Relaxed structures: P-6m2 WC(10-10) on P63mc CuI(11-20)

13 cells of WC(10-10) on 2 of CuI(11-20), with [1-212] along [1-101]; the film is strained by −1.2% and −3.8% in the plane and +1.5% along its normal. The learned potential PET-MAD placed the film on the substrate, for up to three pairs of terminations. DFT then relaxed up to 6 Å on each side of the interface, with the rest of the substrate held and the rest of the film rigid, and the same atoms of each slab alone.

The interface (65 C, 36 Cu, 36 I and 65 W atoms), relaxed in r2SCAN+rVV10:
202
Lattice="6.9639 7.3022 0 -6.9639 7.3022 0 0 0 44.8" pbc="T T F"
I 1.312 2.45 7.003
I -2.161 4.864 7.011
I 1.312 9.752 7.003
I -2.161 12.166 7.011
Cu -0.021 4.194 8.286
Cu -3.51 10.418 8.264
Cu 3.454 10.418 8.264
Cu -0.021 11.496 8.286
Cu 0.102 1.648 9.061
Cu -3.382 5.674 9.061
Cu 3.582 5.674 9.061
Cu 0.102 8.95 9.061
I -5.857 6.29 9.229
I 1.107 6.29 9.229
I -2.375 8.331 9.226
I 4.588 8.331 9.226
Cu 0.1 4.87 11.083
Cu -3.384 9.737 11.089
Cu 3.58 9.737 11.089
Cu 0.1 12.172 11.083
I 1.001 2.471 11.342
I -2.482 4.836 11.339
I 4.482 4.836 11.339
I 1.001 9.774 11.342
Cu 0.002 1.217 13.371
Cu -3.48 6.085 13.371
I 0.901 6.085 13.371
Cu 3.484 6.085 13.371
I -2.581 8.519 13.371
Cu 0.002 8.519 13.371
I 4.383 8.519 13.371
I 0.901 13.387 13.371
I 0.901 2.434 15.479
I -2.581 4.868 15.479
Cu 0.002 4.868 15.479
I 4.383 4.868 15.479
Cu -3.48 9.736 15.479
I 0.901 9.736 15.479
Cu 3.484 9.736 15.479
Cu 0.002 12.17 15.479
Cu 0.002 1.217 17.587
Cu -3.48 6.085 17.587
I 0.901 6.085 17.587
Cu 3.484 6.085 17.587
I -2.581 8.519 17.587
Cu 0.002 8.519 17.587
I 4.383 8.519 17.587
I 0.901 13.387 17.587
I 0.927 2.479 19.635
I 0.932 9.777 19.632
I -2.564 4.85 19.673
I 4.403 4.836 19.661
Cu 0.034 4.933 19.78
Cu -3.439 9.679 19.775
Cu 3.533 9.695 19.764
Cu 0.036 12.229 19.774
Cu -0.109 1.106 21.547
Cu -0.113 8.399 21.533
Cu 3.425 6.133 21.684
Cu -3.513 6.091 21.764
I 0.877 6.082 21.911
I -2.626 8.497 21.889
I 4.34 8.518 21.884
I 0.88 13.38 21.895
I 0.852 2.452 23.691
I 0.794 9.816 23.671
I -2.604 4.731 23.826
I 4.293 4.787 23.79
Cu 2.456 3.634 25.293
Cu -0.41 4.089 25.27
Cu 2.483 10.914 25.279
Cu -0.58 11.313 25.252
C -0.058 5.501 26.835
C 1.03 11.179 26.786
C 2.121 2.232 26.874
C -0.597 2.768 26.873
C 2.654 4.951 26.88
C -5.403 6.698 26.932
C 5.848 7.237 26.937
C 0.498 8.337 26.933
C 3.661 10.608 26.881
C -1.605 11.704 26.895
C -2.733 6.115 26.964
C 3.17 7.784 26.95
C -2.171 8.919 26.98
W 0.495 1.064 27.58
W 1.028 3.865 27.645
W -1.658 4.424 27.627
W -4.333 5.003 27.62
W 4.244 6.113 27.594
W 1.56 6.659 27.568
W -1.116 7.224 27.587
W -3.792 7.798 27.594
W 4.778 8.917 27.578
W 2.099 9.466 27.61
W -0.575 10.027 27.627
W -3.246 10.604 27.644
W -0.037 12.868 27.603
C -0.848 1.338 29.295
C 2.373 3.582 29.331
C -0.318 4.145 29.323
C -2.998 4.707 29.324
C 2.908 6.387 29.298
C 0.228 6.942 29.296
C -2.455 7.511 29.313
C -5.135 8.088 29.3
C 3.434 9.195 29.306
C 0.764 9.757 29.314
C -1.907 10.319 29.333
C 1.295 12.574 29.308
C -1.378 13.133 29.306
W 0.757 2.458 30.17
W -1.922 3.018 30.169
W 3.979 4.709 30.174
W 1.298 5.267 30.168
W -1.381 5.831 30.17
W -4.061 6.399 30.171
W 4.511 7.513 30.159
W 1.831 8.066 30.164
W -0.846 8.627 30.171
W -3.526 9.198 30.174
W 2.366 10.882 30.171
W -0.307 11.447 30.173
W 0.227 14.263 30.161
C -0.579 2.74 31.857
C 2.636 4.986 31.857
C -0.043 5.548 31.857
C -2.721 6.11 31.857
C -5.4 6.671 31.857
C 5.85 7.233 31.857
C 3.171 7.795 31.857
C 0.493 8.357 31.857
C -2.186 8.918 31.857
C -4.864 9.48 31.857
C 3.707 10.603 31.857
C 1.029 11.165 31.857
C -1.65 11.727 31.857
W 0.493 1.054 32.718
W 1.028 3.862 32.718
W -1.65 4.424 32.718
W -4.328 4.986 32.718
W 4.243 6.109 32.718
W 1.564 6.671 32.718
W -1.114 7.232 32.718
W -3.793 7.794 32.718
W 4.778 8.918 32.718
W 2.1 9.479 32.718
W -0.579 10.041 32.718
W -3.257 10.603 32.718
W -0.043 12.85 32.718
C -0.849 1.335 34.414
C 2.365 3.582 34.414
C -0.314 4.144 34.414
C -2.992 4.706 34.414
C 2.9 6.391 34.414
C 0.222 6.952 34.414
C -2.456 7.514 34.414
C -5.135 8.076 34.414
C 3.436 9.199 34.414
C 0.758 9.761 34.414
C -1.921 10.323 34.414
C 1.293 12.569 34.414
C -1.385 13.131 34.414
W 0.759 2.458 35.285
W -1.919 3.02 35.285
W 3.974 4.705 35.285
W 1.295 5.267 35.285
W -1.383 5.829 35.285
W -4.062 6.39 35.285
W 4.509 7.514 35.285
W 1.831 8.075 35.285
W -0.848 8.637 35.285
W -3.526 9.199 35.285
W 2.366 10.884 35.285
W -0.312 11.446 35.285
W 0.224 14.254 35.285
C -0.582 2.739 36.989
C 2.632 4.986 36.989
C -0.046 5.548 36.989
C -2.725 6.11 36.989
C -5.403 6.671 36.989
C 5.846 7.233 36.989
C 3.168 7.795 36.989
C 0.489 8.356 36.989
C -2.189 8.918 36.989
C -4.867 9.48 36.989
C 3.703 10.603 36.989
C 1.025 11.165 36.989
C -1.653 11.727 36.989
W 0.491 1.054 37.765
W 1.027 3.863 37.765
W -1.652 4.424 37.765
W -4.33 4.986 37.765
W 4.241 6.109 37.765
W 1.563 6.671 37.765
W -1.116 7.233 37.765
W -3.794 7.795 37.765
W 4.777 8.918 37.765
W 2.098 9.48 37.765
W -0.58 10.041 37.765
W -3.259 10.603 37.765
W -0.045 12.85 37.765

The strained slab of P-6m2 WC(10-10) alone (65 C and 65 W atoms), relaxed in r2SCAN+rVV10:
130
Lattice="6.9639 7.3022 0 -6.9639 7.3022 0 0 0 24" pbc="T T F"
C -0.581 2.733 6.581
C 2.633 4.98 6.581
C -0.046 5.541 6.581
C -2.724 6.103 6.581
C -5.402 6.665 6.581
C 5.847 7.226 6.581
C 3.169 7.788 6.581
C 0.49 8.35 6.581
C -2.188 8.912 6.581
C -4.867 9.473 6.581
C 3.704 10.597 6.582
C 1.026 11.158 6.581
C -1.653 11.72 6.581
W 0.49 1.048 7.235
W 1.026 3.856 7.234
W -1.653 4.418 7.234
W -4.331 4.98 7.234
W 4.24 6.103 7.235
W 1.562 6.665 7.235
W -1.117 7.226 7.234
W -3.795 7.788 7.234
W 4.776 8.912 7.234
W 2.097 9.473 7.235
W -0.581 10.035 7.235
W -3.26 10.597 7.234
W -0.046 12.844 7.235
C -0.849 1.328 8.951
C 2.365 3.575 8.951
C -0.313 4.137 8.951
C -2.992 4.699 8.951
C 2.901 6.384 8.951
C 0.222 6.945 8.951
C -2.456 7.507 8.951
C -5.135 8.069 8.951
C 3.436 9.192 8.951
C 0.758 9.754 8.951
C -1.92 10.316 8.951
C 1.294 12.562 8.951
C -1.385 13.124 8.951
W 0.758 2.452 9.806
W -1.921 3.014 9.806
W 3.972 4.699 9.806
W 1.294 5.26 9.806
W -1.385 5.822 9.806
W -4.063 6.384 9.806
W 4.508 7.507 9.806
W 1.829 8.069 9.806
W -0.849 8.631 9.806
W -3.528 9.192 9.806
W 2.365 10.877 9.806
W -0.313 11.439 9.806
W 0.222 14.248 9.806
C -0.581 2.733 11.495
C 2.633 4.98 11.495
C -0.046 5.542 11.495
C -2.724 6.103 11.495
C -5.402 6.665 11.495
C 5.847 7.227 11.495
C 3.169 7.788 11.495
C 0.49 8.35 11.495
C -2.188 8.912 11.495
C -4.867 9.474 11.495
C 3.704 10.597 11.495
C 1.026 11.159 11.495
C -1.653 11.72 11.495
W 0.49 1.047 12.355
W 1.026 3.856 12.355
W -1.653 4.418 12.355
W -4.331 4.979 12.355
W 4.24 6.103 12.355
W 1.561 6.665 12.355
W -1.117 7.226 12.355
W -3.795 7.788 12.355
W 4.776 8.911 12.355
W 2.097 9.473 12.355
W -0.581 10.035 12.355
W -3.26 10.596 12.355
W -0.046 12.843 12.355
C -0.852 1.329 14.052
C 2.362 3.576 14.052
C -0.316 4.138 14.052
C -2.995 4.699 14.052
C 2.898 6.384 14.052
C 0.219 6.946 14.052
C -2.459 7.508 14.052
C -5.138 8.069 14.052
C 3.433 9.193 14.052
C 0.755 9.755 14.052
C -1.923 10.316 14.052
C 1.291 12.563 14.052
C -1.388 13.125 14.052
W 0.757 2.452 14.922
W -1.922 3.014 14.922
W 3.971 4.699 14.922
W 1.292 5.261 14.922
W -1.386 5.822 14.922
W -4.064 6.384 14.922
W 4.507 7.507 14.922
W 1.828 8.069 14.922
W -0.85 8.631 14.922
W -3.529 9.193 14.922
W 2.364 10.878 14.922
W -0.315 11.439 14.922
W 0.221 14.248 14.922
C -0.585 2.733 16.626
C 2.629 4.98 16.626
C -0.049 5.542 16.626
C -2.728 6.103 16.626
C -5.406 6.665 16.626
C 5.844 7.227 16.626
C 3.165 7.788 16.626
C 0.487 8.35 16.626
C -2.192 8.912 16.626
C -4.87 9.473 16.626
C 3.701 10.597 16.626
C 1.022 11.159 16.626
C -1.656 11.72 16.626
W 0.488 1.048 17.402
W 1.024 3.856 17.402
W -1.654 4.418 17.402
W -4.333 4.98 17.402
W 4.238 6.103 17.402
W 1.56 6.665 17.402
W -1.119 7.226 17.402
W -3.797 7.788 17.402
W 4.774 8.912 17.402
W 2.096 9.473 17.402
W -0.583 10.035 17.402
W -3.261 10.597 17.402
W -0.047 12.844 17.402
